Relaxed structures: amorphous Ni46Al29W25

A learned potential made each cell by melting and quenching, and DFT then relaxed it at 0 K.

A cell of the glass, with its volume free (Al28Ni45W24), relaxed in r2SCAN:
97
Lattice="10.7903 0 0 0 10.7903 0 0 0 10.7903" pbc="T T T"
Ni 9.586 1.99 0.033
W 6.823 5.606 0.037
Ni 5.976 1.025 0.445
Ni 9.143 4.418 0.492
Al 1.918 10.261 0.478
Ni 7.303 3.091 0.995
Ni 5.036 7.636 1.016
W 8.957 6.924 1.171
W 4.747 3.166 1.273
Ni 10.639 0.412 1.6
Al 8.154 0.822 1.583
W 1.722 2.091 1.566
W 0.315 5.459 1.623
W 0.504 8.176 1.674
Ni 8.684 9.333 1.699
Ni 2.69 4.472 1.89
Al 2.91 6.814 1.974
Ni 3.408 9.119 2.097
Al 9.911 2.952 2.202
Ni 5.163 5.453 2.206
Al 3.914 0.722 2.263
W 5.971 9.821 2.316
Al 6.674 7.265 2.467
Ni 6.241 1.672 2.731
W 8.114 5.012 2.797
Ni 1.687 10.592 2.949
Ni 3.754 2.818 3.552
Ni 1.266 3.427 3.567
W 10.214 9.701 3.554
Al 10.044 6.935 3.682
Al 5.944 3.766 3.79
Ni 1.462 5.935 3.754
Ni 10.548 1.337 3.854
Ni 4.449 7.69 3.914
Ni 7.806 10.711 3.924
Al 3.736 5.237 4.047
Ni 8.087 8.258 3.965
Al 1.912 8.28 4.252
Ni 3.764 10.088 4.293
Al 8.141 2.235 4.362
Ni 6.335 6.117 4.458
W 9.965 4.343 4.555
Al 5.295 1.159 4.726
Al 2.228 1.405 4.714
Al 6.021 9.282 5.015
Ni 1.092 10.259 5.4
Ni 7.544 4.296 5.485
Al 1.693 4.47 5.695
Ni 10.062 8.624 5.655
Ni 0.169 6.378 5.796
Al 8.424 6.5 5.836
Al 9.396 0.312 5.902
Ni 0.129 2.44 5.921
Ni 5.071 4.601 5.885
Ni 3.045 6.448 5.945
Ni 3.423 2.874 6.189
Ni 7.802 8.732 6.395
W 3.698 8.887 6.447
Ni 6.966 0.426 6.5
Ni 4.256 0.49 6.672
W 5.533 6.955 6.651
Ni 1.387 8.13 6.822
Ni 8.268 2.51 6.884
Al 5.83 2.538 7.042
Ni 1.813 1.033 7.162
W 9.778 4.481 7.231
Ni 9.94 7.466 7.792
W 0.315 10.038 7.795
Al 1.414 3.265 7.916
W 6.872 4.939 7.855
W 5.853 9.447 7.946
Al 1.136 5.875 7.953
W 3.94 4.791 8.067
Al 8.518 9.95 8.221
W 10.062 1.685 8.279
Ni 2.949 7.188 8.346
Al 3.498 2.051 8.467
Al 7.667 7.374 8.477
W 2.898 9.921 8.677
Ni 5.278 0.778 8.943
W 7.565 1.378 9.315
Ni 8.422 3.615 9.25
W 5.133 7.403 9.269
Al 0.902 8.083 9.541
Al 9.687 5.908 9.569
W 5.692 3.383 9.686
Ni 1.27 1.326 9.761
Ni 9.376 8.373 10.029
Al 0.322 3.658 10.22
Ni 2.68 3.496 10.25
Al 10.047 10.537 10.304
Ni 1.689 5.798 10.398
Ni 3.572 1.31 10.716
W 4.158 5.491 10.653
Ni 2.911 8.019 10.672
Al 7.065 8.774 10.733
W 4.602 9.858 10.733

A cell of the glass, with its volume free (Al30Ni47W26), relaxed in r2SCAN:
103
Lattice="11.0117 0 0 0 11.0117 0 0 0 11.0117" pbc="T T T"
Al 1.17 1.208 0.131
Ni 1.455 9.766 0.387
W 9.712 2.096 0.5
W 3.214 5.588 0.544
Al 3.833 8.53 0.531
Al 0.996 3.968 0.676
W 5.724 10.488 0.881
W 5.119 2.053 1.086
Ni 10.3 10.711 1.05
Ni 7.569 3.309 1.254
Ni 6.466 8.128 1.344
Al 9.518 4.671 1.384
Ni 0.711 6.057 1.514
Al 8.492 9.22 1.501
Al 10.984 8.292 1.566
W 7.616 0.912 1.93
W 6.861 5.589 1.902
W 3.025 10.88 1.863
W 2.743 2.471 2.005
Ni 9.09 6.904 1.95
Ni 4.71 4.276 2.09
Ni 4.672 6.725 2.286
Ni 2.42 7.884 2.268
Ni 0.394 1.376 2.415
Ni 0.249 3.729 2.842
Ni 0.887 9.99 2.838
Al 4.711 9.013 3.006
W 2.611 5.357 3.125
Ni 6.999 9.864 3.24
Ni 5.03 0.632 3.289
Ni 6.501 2.902 3.288
W 9.105 2.476 3.429
Al 10.72 5.961 3.581
W 9.519 10.904 3.578
W 7.325 7.469 3.764
Ni 9.726 8.409 3.838
W 8.254 4.974 3.912
Al 2.137 0.843 4.145
Al 4.227 2.874 4.163
W 5.542 5.365 4.322
Al 1.116 8.05 4.281
Ni 2.925 9.647 4.56
Al 7.054 0.917 4.712
Ni 0.072 1.709 4.837
Al 1.521 3.569 4.826
W 3.678 7.087 4.759
Ni 5.55 9.504 5.128
Ni 0.297 10.142 5.133
Ni 10.295 4.266 5.319
Ni 1.293 5.977 5.402
Al 4.496 0.493 5.663
Ni 6.153 3.374 5.655
Ni 3.427 4.479 5.714
W 8.056 9.381 5.751
W 9.825 6.872 5.97
Al 8.406 3.03 6.07
Ni 2.555 1.965 6.208
Al 6.146 7.432 6.175
W 9.339 0.579 6.251
Ni 7.626 5.466 6.358
Ni 1.643 8.331 6.625
Al 1.812 10.86 6.712
Ni 5.275 5.327 6.89
Al 3.898 8.975 6.932
Al 0.192 2.439 7.037
Ni 6.663 1.221 7.152
Al 4.46 2.734 7.208
Al 2.786 6.141 7.201
Ni 0.493 4.882 7.343
W 10.46 9.511 7.41
Ni 6.14 9.545 7.55
Ni 4.001 0.381 7.934
W 8.352 7.742 7.94
Ni 2.311 3.583 7.989
W 6.746 3.642 8.124
Al 9.295 5.02 8.09
Ni 5.196 7.323 8.309
Ni 8.909 2.282 8.354
W 0.305 7.117 8.367
Al 8.109 10.587 8.355
Ni 1.822 1.3 8.75
Ni 6.936 5.873 8.871
W 4.211 4.844 9.081
Al 1.742 9.655 9.061
Al 10.451 0.539 9.211
Ni 4.331 9.372 9.346
Al 3.141 7.336 9.384
Ni 5.997 0.163 9.452
Ni 5.005 2.439 9.548
W 0.027 3.242 9.488
Ni 1.66 5.291 9.545
Al 6.7 8.786 9.888
W 9.934 8.843 9.877
Ni 8.497 4.102 10.12
Al 7.317 1.914 10.247
W 3.596 0.427 10.444
Ni 2.793 3.083 10.393
Ni 10.412 5.824 10.413
Al 6.06 4.311 10.749
Al 8.18 6.679 10.718
Ni 1.256 7.457 10.699
Ni 8.35 10.812 10.696
Ni 5.416 6.652 10.757

A cell of the glass, with its volume free (Al28Ni45W24), relaxed in r2SCAN:
97
Lattice="10.7893 0 0 0 10.7893 0 0 0 10.7893" pbc="T T T"
Ni 0.238 8.475 0.086
W 4.264 2.73 0.2
Al 0.076 0.34 0.439
Ni 5.009 8.158 0.4
Al 4.483 10.618 0.375
Ni 6.717 3.918 0.478
Al 6.8 1.379 0.802
Ni 2.279 4.341 0.774
Al 9.352 7.016 0.917
W 9.153 2.547 1.034
Ni 6.772 6.317 1.185
Ni 8.739 10.509 1.198
Al 1.193 6.666 1.364
Ni 2.264 8.875 1.388
Ni 3.558 6.575 1.523
Ni 10.657 4.756 1.681
Al 6.994 8.68 1.74
Al 2.56 0.579 1.943
Al 0.889 2.658 1.851
W 4.943 4.596 2.036
Al 8.314 4.857 2.342
Ni 5.027 1.429 2.385
Ni 4.152 9.643 2.561
Ni 6.85 2.993 2.721
Ni 10.489 0.544 2.795
Ni 3.114 2.833 2.835
W 10.688 8.706 2.76
Ni 5.212 7.414 2.998
Al 2.504 5.018 3.11
Ni 8.348 7.124 3.054
Al 8.189 1.087 3.224
Ni 9.579 3.076 3.401
Ni 8.417 9.572 3.433
W 2.549 7.606 3.526
Al 6.063 10.25 3.684
W 0.089 6.309 3.805
Ni 1.806 10.026 3.76
Ni 6.464 5.428 3.914
Ni 0.859 3.803 4.099
Al 1.29 1.534 4.211
Al 4.946 3.504 4.451
W 3.918 0.861 4.588
Al 6.785 7.79 4.711
Ni 6.474 1.438 4.872
Al 7.658 3.46 4.905
Ni 9.373 8.121 5.04
Al 8.587 5.834 5.137
W 4.004 9.01 5.066
Al 4.405 6.292 5.205
Al 10.484 10.372 5.182
Ni 9.111 1.603 5.393
Ni 1.948 5.577 5.365
Ni 2.711 2.966 5.494
W 1.283 8.306 5.721
Ni 9.944 3.944 5.751
W 7.802 10.116 5.819
W 2.254 0.051 6.409
Ni 0.519 1.828 6.42
Ni 5.172 2.615 6.575
W 5.2 0.005 6.748
W 6.433 5.126 6.686
W 10.595 6.481 6.821
Ni 5.746 8.288 6.774
Ni 3.781 4.634 6.93
Al 7.434 1.903 7.136
Ni 9.759 8.902 7.235
Al 7.89 7.427 7.279
W 1.082 4.071 7.356
Ni 9.375 0.37 7.461
W 2.37 6.556 7.543
Ni 3.339 8.802 7.555
W 3.096 2.329 7.891
Ni 9.736 2.613 7.927
W 8.948 4.937 7.911
Ni 7.379 9.792 8.159
W 4.93 6.584 8.338
Al 0.953 8.705 8.485
Al 0.758 0.852 8.638
Ni 3.433 0.178 8.782
W 5.409 3.77 8.807
Al 5.119 9.245 9.018
W 5.772 1.191 9.098
Ni 9.337 7.174 9.219
Al 2.887 4.591 9.342
Ni 7.079 5.544 9.352
Al 7.938 3.086 9.465
Al 9.267 9.504 9.64
Ni 8.551 0.913 9.744
W 0.559 5.882 9.657
W 0.173 3.276 9.962
Al 7.078 7.759 9.97
W 2.783 7.409 10.07
Ni 1.965 10.093 10.202
Ni 2.088 1.789 10.546
Ni 9.014 4.917 10.62
Ni 4.816 5.495 10.58
Ni 6.826 10.035 10.552

A cell of the glass, with its volume free (Al30Ni47W26), relaxed in r2SCAN:
103
Lattice="11.0179 0 0 0 11.0179 0 0 0 11.0179" pbc="T T T"
Al 7.614 0.873 0.058
Al 10.727 3.02 0.114
Al 2.698 0.032 0.585
Ni 4.332 3.698 0.646
Ni 1.009 9.341 0.604
W 7.19 6.969 0.767
Ni 0.028 5.335 0.869
Ni 5.21 8.404 0.856
Ni 8.464 3.06 0.967
W 9.89 7.754 1.246
W 10.359 0.169 1.415
Ni 1.565 7.07 1.387
W 7.905 9.472 1.402
Ni 6.533 4.738 1.481
Ni 6.173 2.297 1.594
Ni 1.177 1.847 1.665
W 5.613 10.778 1.672
W 4.105 6.12 1.828
W 2.088 4.422 2.134
Al 3.167 8.823 2.115
W 3.736 1.765 2.331
W 8.8 5.292 2.393
Ni 10.618 3.491 2.528
W 8.253 1.018 2.614
Ni 1.753 10.872 2.772
Al 0.5 8.857 2.969
Al 5.749 8.088 3.094
W 4.882 3.992 3.153
Ni 7.442 3.405 3.324
W 0.057 6.107 3.275
Ni 9.464 9.993 3.529
W 8.531 7.76 3.593
Ni 10.649 1.108 3.665
Ni 7.002 10.118 3.836
W 2.465 6.722 3.895
W 4.224 10.67 3.904
Al 1.492 2.497 3.963
Al 6.176 1.477 4.112
Ni 2.279 9.185 4.405
Al 7.075 5.596 4.451
Al 9.47 3.13 4.56
Ni 4.765 6.068 4.654
Ni 3.004 4.286 4.821
Ni 0.653 4.44 5.004
Ni 1.855 0.502 5.123
Ni 8.502 0.821 5.086
Al 3.9 2.061 5.072
Ni 9.478 5.639 5.106
Ni 10.568 8.173 5.078
Ni 6.584 7.934 5.244
Ni 5.919 3.653 5.44
Al 4.243 8.332 5.439
Al 10.606 10.609 5.627
Ni 8.496 9.459 5.886
Ni 0.123 2.038 5.995
Al 6.215 10.403 6.056
Al 0.449 6.409 6.33
Ni 3.04 6.381 6.385
Al 1.595 8.785 6.548
Al 3.534 10.727 6.504
Al 7.556 2.371 6.601
Al 8.415 7.203 6.586
Al 4.152 4.258 6.828
Ni 7.903 4.786 6.755
Al 10.276 4.067 6.93
Ni 2.486 2.295 6.974
Al 5.682 6.397 6.952
Ni 0.88 0.167 7.502
Ni 9.416 1.237 7.499
Al 4.998 1.872 7.646
Ni 6.665 8.576 7.66
W 10.328 8.664 7.834
Al 1.918 4.534 7.882
Ni 6.154 3.869 7.983
W 3.755 8.522 8.07
Ni 9.624 6.038 8.19
Al 8.12 10.402 8.242
Ni 1.681 6.917 8.329
Ni 5.296 10.637 8.283
Al 0.448 2.298 8.546
Ni 3.963 5.954 8.661
Ni 7.069 1.437 8.842
W 2.949 0.675 8.889
W 8.672 3.487 8.906
Ni 7.12 5.914 8.916
Ni 3.903 3.491 9.183
W 1.587 9.444 9.201
Ni 0.153 4.695 9.417
Al 5.673 7.734 9.6
W 8.444 7.932 9.628
Ni 9.516 1.306 9.888
W 0.129 7.239 10.108
Ni 6.649 9.87 10.179
Al 10.037 9.906 10.207
Ni 0.775 0.699 10.327
Ni 4.194 9.819 10.304
W 6.509 3.55 10.363
W 4.927 1.28 10.507
W 8.96 5.414 10.647
Ni 5.176 5.671 10.623
Al 3.129 7.642 10.59
W 2.35 5.155 10.662
Al 2.431 2.521 10.83

A cell of the glass, with its volume free (Al28Ni45W24), relaxed in r2SCAN:
97
Lattice="10.7777 0 0 0 10.7777 0 0 0 10.7777" pbc="T T T"
W 10.404 4.159 0.061
Al 9.895 10.544 0.137
Ni 1.444 6.291 0.161
Ni 7.235 3.805 0.275
W 2.828 4.33 0.312
Ni 8.836 1.895 0.406
Al 8.43 8.386 0.812
Ni 1.43 10.47 0.77
W 6.315 1.194 0.908
Al 1.186 2.125 0.894
Ni 9.964 6.575 0.936
W 5.77 9.253 0.871
Ni 3.777 2.104 1.027
Ni 3.792 10.585 1.172
Ni 7.185 6.495 1.436
Ni 3.033 8.313 1.668
Ni 8.219 10.534 1.809
Al 5.407 3.822 1.906
Al 8.741 4.768 2.025
Ni 10.437 8.994 2.133
Ni 0.766 4.702 2.194
Ni 2.995 5.878 2.168
Ni 10.039 2.844 2.311
Al 4.975 6.996 2.443
Ni 7.553 2.674 2.482
Al 1.022 7.054 2.544
Al 10.581 0.468 2.612
Ni 2.246 0.982 2.748
W 2.781 3.427 2.92
Al 4.562 1.359 3.149
Ni 9.126 7.217 3.113
W 7.005 8.496 3.191
Al 1.802 9.575 3.304
Ni 6.718 0.402 3.493
W 4.609 9.466 3.55
W 6.959 5.595 3.784
Ni 8.998 1.404 3.939
Ni 8.945 9.668 4.092
W 4.386 5.013 4.169
Al 10.211 5.402 4.225
W 0.748 2.42 4.312
Ni 8.665 3.715 4.432
Ni 1.771 5.274 4.474
Al 6.34 2.897 4.585
W 3.057 7.571 4.637
W 0.145 8.141 4.816
Ni 2.629 0.31 5.092
Ni 5.195 0.828 5.381
W 3.37 2.729 5.37
W 5.605 7.06 5.434
Ni 6.696 9.46 5.393
Al 8.405 7.521 5.502
W 10.642 0.058 5.568
Al 7.862 0.691 5.751
Ni 9.893 2.62 6.183
Al 7.735 5.001 6.304
Al 4.533 9.527 6.305
Ni 5.502 4.32 6.437
Ni 3.395 5.349 6.409
Al 1.184 3.974 6.504
Ni 10.094 5.466 6.599
Al 1.469 6.62 6.624
Al 1.881 9.31 6.648
Ni 7.51 2.729 6.819
Ni 8.786 9.618 6.967
Ni 10.369 7.902 7.217
W 1.241 1.323 7.256
Ni 3.612 7.658 7.327
Al 5.334 2.204 7.375
Ni 3.605 0.589 7.451
Ni 6.495 0.112 7.611
Al 6.876 8.457 7.582
Ni 3.207 3.162 7.83
Ni 9.052 1.098 7.919
Ni 8.317 6.571 7.939
W 5.478 6.234 8.1
W 9.413 3.703 8.421
W 0.016 10.099 8.443
Ni 6.95 4.382 8.615
Ni 1.601 7.795 8.745
W 3.109 5.529 8.841
Ni 5.069 9.171 8.873
Al 10.683 6.139 8.962
Al 1.282 3.403 9.099
Al 7.302 2.083 9.252
Ni 9.192 8.368 9.336
Al 2.696 9.832 9.322
W 4.888 0.725 9.638
Ni 10.679 1.604 9.606
Ni 2.488 1.387 9.694
W 4.887 3.293 9.842
W 7.471 10.244 9.794
Ni 6.717 7.634 9.868
Al 8.281 5.784 10.14
W 3.85 7.557 10.275
Al 5.538 5.627 10.704
Al 0.603 8.41 10.766

A cell of the glass, with its volume free (Al30Ni47W26), relaxed in r2SCAN:
103
Lattice="11.0259 0 0 0 11.0259 0 0 0 11.0259" pbc="T T T"
Al 8.057 8.664 0.142
Ni 5.654 7.581 0.163
Ni 3.068 0.962 0.315
Ni 0.788 0.064 0.531
Al 10.197 3.547 0.598
Ni 2.774 5.018 0.801
Al 4.175 3.145 0.94
Ni 10.995 8.727 0.937
W 9.733 6.521 1.035
Ni 9.422 10.555 1.107
Al 1.481 6.992 1.322
W 7.874 1.574 1.407
Al 7.869 4.487 1.419
Ni 5.605 5.357 1.418
W 2.784 9.609 1.61
Al 3.979 6.985 1.656
Ni 7.186 10.178 1.817
Ni 10.635 1.619 1.854
Al 1.732 2.972 1.946
W 5.089 0.542 2.014
Ni 6.034 3.078 2.217
Ni 0.313 4.881 2.207
Ni 5.213 8.897 2.222
W 7.188 7.072 2.266
Ni 2.168 0.664 2.726
Al 9.127 8.711 2.737
Al 0.117 10.364 2.758
Ni 3.81 2.377 3.204
Al 9.247 3.103 3.205
Ni 0.116 7.271 3.232
W 4.091 4.842 3.341
Ni 9.251 5.593 3.297
Ni 2.805 7.552 3.589
W 8.846 0.286 3.669
Ni 6.707 4.954 3.709
Ni 3.934 10.001 3.939
Al 6.936 1.942 3.978
Al 0.291 1.754 4.065
Al 1.521 5.537 4.114
W 5.295 7.176 4.126
W 6.65 9.562 4.189
Al 1.626 9.369 4.479
Ni 4.969 0.987 4.666
Ni 2.116 3.208 4.668
Ni 10.797 3.995 4.789
W 8.03 7.236 4.855
Ni 10.303 8.693 4.899
Al 2.596 0.768 5.141
Al 8.47 4.531 5.355
Ni 0.058 10.907 5.405
Al 4.316 3.261 5.506
Al 10.457 6.247 5.648
W 3.601 5.881 5.735
Ni 1.395 7.451 5.808
W 9.15 1.857 5.869
Ni 6.6 3.123 5.935
Al 3.621 8.555 5.916
Ni 6.864 0.432 5.979
Al 8.712 9.962 6.073
W 6.181 5.647 6.335
Ni 4.515 10.669 6.538
W 6.251 8.555 6.622
W 0.622 2.089 6.699
W 1.77 4.532 6.854
Ni 3.057 1.99 7.145
Ni 10.107 4.245 7.114
W 1.921 10.272 7.364
W 8.481 6.472 7.458
Al 10.648 8.465 7.454
Al 5.545 1.85 7.593
Ni 4.431 4.129 7.741
Ni 10.284 10.998 7.715
Al 7.852 3.546 7.795
Al 2.15 7.343 8.026
Ni 4.526 6.541 8.08
W 8.081 0.823 8.168
Ni 0.104 6.076 8.19
Ni 8.354 9.261 8.341
Ni 6.163 10.485 8.441
Ni 9.939 2.314 8.478
W 4.197 8.902 8.548
Ni 6.564 5.209 8.783
W 3.842 0.417 8.926
Al 6.633 7.684 9.048
W 1.219 0.926 9.132
Al 0.625 3.69 9.136
Ni 2.451 5.242 9.191
Al 3.161 2.945 9.51
W 9.196 4.873 9.598
Ni 9.436 7.434 9.619
Al 10.308 9.736 9.85
Ni 8.093 2.525 10.049
Ni 0.709 7.55 9.979
W 2.11 9.552 10.124
Al 4.639 5.41 10.207
Ni 3.169 7.329 10.445
Ni 7.686 10.933 10.415
Al 9.909 1.178 10.525
W 5.698 1.433 10.583
Ni 6.304 3.824 10.746
Ni 0.558 5.314 10.779
Ni 7.524 6.232 10.788
W 4.957 9.902 10.933
